Relaxed structures from a DFT study of gaseous SiCl3(dmp); name: trichloro(3-dimethylaminopropyl)silane

They can include metastable forms and fragments. An ion may have rearranged or come apart. Learned potentials proposed many of the starting structures.

The neutral form of SiCl3(dmp) (5 C, 3 Cl, 12 H, 1 N and 1 Si atoms, singlet), relaxed in ωB97X-D3(BJ):
22
pbc="F F F"
Si 0.03 1.917 -1.254
Cl 0.223 0.636 -2.826
Cl -1.923 2.114 -0.702
Cl 0.498 3.767 -2.029
C 1.266 1.659 0.107
C 1.604 0.242 0.576
C 0.398 -0.498 1.141
N -0.608 -0.736 0.11
C -0.271 -1.882 -0.723
C -1.94 -0.906 0.675
H 2.175 2.158 -0.268
H 0.913 2.277 0.952
H 2.041 -0.33 -0.259
H 2.387 0.296 1.351
H -0.061 0.124 1.928
H 0.714 -1.446 1.627
H -0.986 -1.958 -1.556
H 0.731 -1.766 -1.159
H -0.295 -2.832 -0.148
H -2.011 -1.81 1.317
H -2.676 -0.999 -0.137
H -2.21 -0.027 1.277

The cation of SiCl3(dmp) (5 C, 3 Cl, 12 H, 1 N and 1 Si atoms, charge +1, doublet), relaxed in ωB97X-D3(BJ):
22
pbc="F F F"
Si 0.227 1.999 -1.468
Cl 0.942 0.787 -2.935
Cl -1.748 1.522 -1.204
Cl 0.346 3.925 -2.023
C 1.187 1.711 0.094
C 1.548 0.273 0.493
C 0.459 -0.53 1.216
N -0.638 -1.032 0.4
C -0.394 -1.803 -0.796
C -1.983 -0.996 0.929
H 2.129 2.263 -0.071
H 0.677 2.243 0.915
H 1.933 -0.287 -0.373
H 2.382 0.307 1.211
H 0.02 0.047 2.041
H 0.923 -1.439 1.651
H -0.885 -1.298 -1.645
H 0.679 -1.9 -0.99
H -0.859 -2.796 -0.673
H -2.062 -1.779 1.707
H -2.708 -1.198 0.132
H -2.175 -0.019 1.392

The anion of SiCl3(dmp) (5 C, 3 Cl, 12 H, 1 N and 1 Si atoms, charge -1, doublet), relaxed in ωB97X-D3(BJ):
22
pbc="F F F"
Si -0.187 1.718 -1.197
Cl 0.882 0.531 -2.848
Cl -1.769 2.455 0.336
Cl 0.153 3.659 -2.061
C 1.26 1.635 0.034
C 1.567 0.255 0.622
C 0.315 -0.451 1.14
N -0.618 -0.742 0.057
C -0.201 -1.87 -0.757
C -1.978 -0.932 0.529
H 2.137 2.015 -0.513
H 1.03 2.355 0.835
H 2.053 -0.369 -0.145
H 2.289 0.339 1.455
H -0.201 0.217 1.849
H 0.582 -1.381 1.694
H -0.861 -1.955 -1.633
H 0.815 -1.72 -1.139
H -0.24 -2.825 -0.182
H -2.072 -1.837 1.173
H -2.651 -1.052 -0.335
H -2.306 -0.046 1.086

The neutral form of SiCl2(dmp) (5 C, 2 Cl, 12 H, 1 N and 1 Si atoms, doublet), relaxed in ωB97X-D3(BJ):
21
pbc="F F F"
Si -0.949 -0.331 1.714
Cl 0.789 -0.899 2.71
Cl -2.481 -0.72 3.106
C -1.258 -1.612 0.364
C -0.221 -1.555 -0.759
C -0.062 -0.118 -1.251
N 0.36 0.752 -0.143
C -0.114 2.126 -0.292
C 1.809 0.724 0.055
H -1.28 -2.599 0.853
H -2.273 -1.435 -0.033
H 0.748 -1.934 -0.394
H -0.51 -2.2 -1.605
H 0.647 -0.047 -2.098
H -1.037 0.244 -1.612
H -1.212 2.137 -0.353
H 0.303 2.608 -1.197
H 0.184 2.712 0.59
H 2.335 1.203 -0.794
H 2.064 1.255 0.983
H 2.159 -0.31 0.156

The cation of SiCl2(dmp) (5 C, 2 Cl, 12 H, 1 N and 1 Si atoms, charge +1, singlet), relaxed in ωB97X-D3(BJ):
21
pbc="F F F"
Si -0.488 -0.426 1.428
Cl -0.074 0.922 2.859
Cl -2.346 -1.142 1.646
C 0.906 -1.574 1.045
C 1.552 -1.004 -0.245
C 1.077 0.434 -0.473
N -0.408 0.504 -0.196
C -1.17 -0.244 -1.246
C -0.89 1.915 -0.151
H 0.566 -2.612 0.922
H 1.608 -1.564 1.893
H 1.298 -1.63 -1.112
H 2.649 -1.004 -0.177
H 1.261 0.802 -1.493
H 1.556 1.125 0.237
H -0.933 -1.314 -1.201
H -0.893 0.155 -2.231
H -2.243 -0.109 -1.073
H -0.283 2.49 0.556
H -1.94 1.926 0.171
H -0.806 2.351 -1.157

The anion of SiCl2(dmp) (5 C, 2 Cl, 12 H, 1 N and 1 Si atoms, charge -1, singlet), relaxed in ωB97X-D3(BJ):
21
pbc="F F F"
Si -1.949 0.355 -0.486
Cl 3.374 0.759 1.635
Cl -1.566 0.853 -2.591
C -1.525 -1.532 -0.617
C -0.011 -1.768 -0.396
C 0.745 -0.447 -0.52
N -0.086 0.623 0.114
C -0.117 0.438 1.592
C 0.486 1.959 -0.178
H -2.124 -2.105 0.112
H -1.846 -1.869 -1.616
H 0.172 -2.201 0.6
H 0.411 -2.487 -1.117
H 0.848 -0.164 -1.577
H 1.74 -0.448 -0.043
H -0.684 1.27 2.032
H 0.919 0.424 1.971
H -0.635 -0.5 1.835
H 1.49 2.021 0.273
H -0.179 2.726 0.245
H 0.537 2.092 -1.266
